Relaxed point defects in SnInAgS3Se (Ima2)

Each is one defect in a periodic cell, named by the atoms that it adds and removes. Nearby atoms may have rearranged, and its site needn't be the most stable one. Unless it was free, the lattice is the bulk crystal's, which may come from another functional.

One Ag vacancy (Ag9In10S30Se10Sn10), relaxed in r2SCAN:
69
Lattice="7.7606 0 7.725 -3.8803 5.4716 11.5875 -7.7606 0 30.9" pbc="T T T"
S 5.815 0.037 5.962
S -0.161 2.558 7.708
Se -1.944 0.002 9.627
In -1.931 2.768 9.646
S -0.152 2.94 11.578
Ag 1.948 1.613 11.782
In -1.937 2.735 13.5
In 5.823 2.715 13.485
S 5.815 0.043 13.699
S -1.946 0.061 13.683
S -3.717 2.564 15.44
S -0.17 2.567 15.446
S 4.049 2.57 15.433
Sn -0.047 0.002 15.49
Sn 3.863 0.006 15.464
Ag 1.938 3.857 15.65
Se 1.93 0.025 17.359
In -1.948 2.676 17.383
S -1.944 5.393 17.559
S -3.729 2.894 19.313
S -0.161 2.896 19.311
S 4.049 2.944 19.301
Sn -3.877 5.462 19.322
Sn 0 5.466 19.321
Ag 1.965 1.619 19.531
In -1.938 2.653 21.237
Se -1.943 5.453 21.219
Se 1.948 5.468 21.209
S -1.933 0.018 21.395
Sn -0.032 0 23.154
S -3.721 2.57 23.172
S -0.162 2.574 23.181
Ag -5.827 3.866 23.384
Ag 1.946 3.867 23.383
Se -5.802 0.003 25.051
Se 1.922 0.01 25.065
In -1.945 2.765 25.1
S -1.959 5.437 25.294
S -3.73 2.91 27.024
S -0.193 2.916 27.058
Sn -7.739 5.465 27.071
Ag -5.84 1.607 27.213
Ag 1.912 1.608 27.215
In -2 2.725 29.005
Se -5.832 5.401 28.972
S -1.934 0.047 29.133
Sn -7.756 0.066 30.894
Sn -3.874 0.063 30.902
S -7.85 2.597 30.863
S -3.79 2.598 30.882
S -0.165 2.565 30.888
Se -5.816 0.017 32.803
In -2 2.766 32.774
S -1.939 5.433 33.015
S -0.181 2.904 34.715
Sn -7.715 5.47 34.733
S -7.907 2.898 34.751
S -3.703 2.904 34.782
Ag -5.797 1.595 34.983
In -1.885 2.714 36.71
Se -5.821 5.469 36.672
S -3.715 2.557 38.611
Ag -5.817 3.853 38.833
In -1.874 2.76 40.484
S -9.694 5.428 40.713
S -1.928 5.427 40.719
S -3.696 2.902 42.445
Sn -3.874 5.47 42.485
Se -5.813 5.467 44.382
